Relaxed structures from a DFT study of gaseous Si(CH2tBu)(OMe)3; name: trimethoxy(neopentyl)silane

They can include metastable forms and fragments. An ion may have rearranged or come apart. Learned potentials proposed many of the starting structures.

The neutral form of Si(CH2tBu)(OMe)3 (8 C, 20 H, 3 O and 1 Si atoms, singlet), relaxed in ωB97X-D3(BJ):
32
pbc="F F F"
Si -0.739 -0.679 -0.368
C 2.312 0.262 0.975
C 1.236 1.295 0.606
C 1.357 2.499 1.554
C 1.459 1.766 -0.838
C -0.174 0.679 0.769
H 3.317 0.711 0.915
H 2.17 -0.106 2.005
H 2.285 -0.601 0.293
H 1.191 2.197 2.601
H 2.359 2.956 1.487
H 0.614 3.274 1.304
H 0.669 2.466 -1.154
H 2.431 2.278 -0.931
H 1.45 0.92 -1.542
H -0.288 0.303 1.803
H -0.929 1.48 0.665
C -3.25 -0.634 0.566
O -2.091 -1.385 0.258
H -4.068 -1.331 0.804
H -3.564 -0.004 -0.286
H -3.087 0.02 1.44
C -1.478 -0.804 -2.929
O -1.057 -0.013 -1.828
H -2.391 -1.374 -2.689
H -1.693 -0.133 -3.775
H -0.691 -1.515 -3.229
C 0.533 -2.943 0.346
O 0.313 -1.911 -0.601
H 1.049 -2.558 1.243
H 1.172 -3.708 -0.119
H -0.416 -3.408 0.656

The cation of Si(CH2tBu)(OMe)3 (8 C, 20 H, 3 O and 1 Si atoms, charge +1, doublet), relaxed in ωB97X-D3(BJ):
32
pbc="F F F"
Si -0.96 -0.866 -0.265
C 2.304 0.248 0.922
C 1.184 1.194 0.48
C 1.285 2.531 1.309
C 1.293 1.529 -1.011
C -0.174 0.723 0.896
H 3.282 0.728 0.766
H 2.221 -0.007 1.991
H 2.291 -0.679 0.331
H 1.191 2.353 2.39
H 2.285 2.946 1.109
H 0.53 3.266 0.992
H 0.454 2.154 -1.353
H 2.228 2.074 -1.204
H 1.321 0.609 -1.615
H -0.259 0.265 1.892
H -1.029 1.37 0.631
C -3.452 -0.76 0.85
O -2.127 -1.302 0.734
H -4.09 -1.544 1.279
H -3.838 -0.462 -0.136
H -3.439 0.107 1.527
C -0.992 -0.32 -2.964
O -1.415 -0.137 -1.601
H -1.862 -0.649 -3.548
H -0.632 0.643 -3.35
H -0.193 -1.073 -3.029
C 0.528 -3.043 0.444
O 0.222 -1.922 -0.408
H 1.262 -2.734 1.201
H 0.962 -3.825 -0.191
H -0.382 -3.417 0.933

The neutral form of Si(CH2tBu)(OMe)2 (7 C, 17 H, 2 O and 1 Si atoms, doublet), relaxed in ωB97X-D3(BJ):
27
pbc="F F F"
Si -0.079 -1.66 0.178
C -0.153 1.6 0.426
C 0.686 1.06 -0.742
C -0.145 1.098 -2.033
C 1.929 1.947 -0.922
C 1.159 -0.389 -0.456
H -1.084 1.027 0.551
H -0.423 2.654 0.252
H 0.406 1.547 1.375
H -1.038 0.462 -1.95
H 0.449 0.741 -2.891
H -0.468 2.129 -2.253
H 1.641 2.982 -1.166
H 2.536 1.972 -0.001
H 2.568 1.571 -1.738
H 1.951 -0.372 0.317
H 1.642 -0.805 -1.356
C 0.379 -1.376 2.849
O -0.517 -1.388 1.753
H 1.03 -0.484 2.822
H 1.017 -2.276 2.866
H -0.209 -1.347 3.779
C -2.701 -2.164 -0.311
O -1.474 -1.559 -0.689
H -2.61 -3.264 -0.277
H -3.03 -1.807 0.678
H -3.46 -1.897 -1.061

The cation of Si(CH2tBu)(OMe)2 (7 C, 17 H, 2 O and 1 Si atoms, charge +1, singlet), relaxed in ωB97X-D3(BJ):
27
pbc="F F F"
Si -1.225 0.179 -0.33
C 2.255 0.668 1.759
C 1.171 -0.098 0.992
C 1.572 -0.248 -0.485
C 0.955 -1.482 1.617
C -0.162 0.718 1.052
H 1.958 0.825 2.807
H 3.198 0.101 1.756
H 2.45 1.653 1.305
H 1.702 0.728 -0.98
H 0.815 -0.836 -1.059
H 2.51 -0.812 -0.6
H 1.88 -2.075 1.56
H 0.675 -1.395 2.678
H 0.161 -2.05 1.104
H -0.678 0.592 2.017
H 0.033 1.795 0.913
C -2.916 -1.874 -1.125
O -2.022 -1.17 -0.229
H -3.077 -1.293 -2.043
H -3.864 -2.024 -0.594
H -2.459 -2.844 -1.358
C -0.955 2.254 -2.172
O -1.47 1.015 -1.643
H -1.813 2.872 -2.465
H -0.35 2.782 -1.421
H -0.344 2.02 -3.054

The anion of Si(CH2tBu)(OMe)2 (7 C, 17 H, 2 O and 1 Si atoms, charge -1, singlet), relaxed in ωB97X-D3(BJ):
27
pbc="F F F"
Si 0.055 1.523 0.447
C -0.028 -2.834 0.393
C -0.556 -1.408 0.637
C -1.758 -1.16 -0.288
C -1.016 -1.298 2.1
C 0.551 -0.37 0.355
H 0.848 -3.04 1.032
H 0.287 -2.958 -0.658
H -0.799 -3.597 0.612
H -2.191 -0.165 -0.101
H -2.544 -1.924 -0.133
H -1.448 -1.182 -1.346
H -0.179 -1.51 2.788
H -1.373 -0.278 2.312
H -1.828 -2.016 2.319
H 0.972 -0.564 -0.651
H 1.375 -0.529 1.08
C -0.71 2.853 -1.791
O -0.296 1.627 -1.271
H 0.146 3.525 -2.014
H -1.376 3.402 -1.09
H -1.265 2.695 -2.738
C 2.649 1.827 -0.426
O 1.652 2.223 0.473
H 2.253 1.671 -1.448
H 3.143 0.882 -0.115
H 3.436 2.607 -0.478
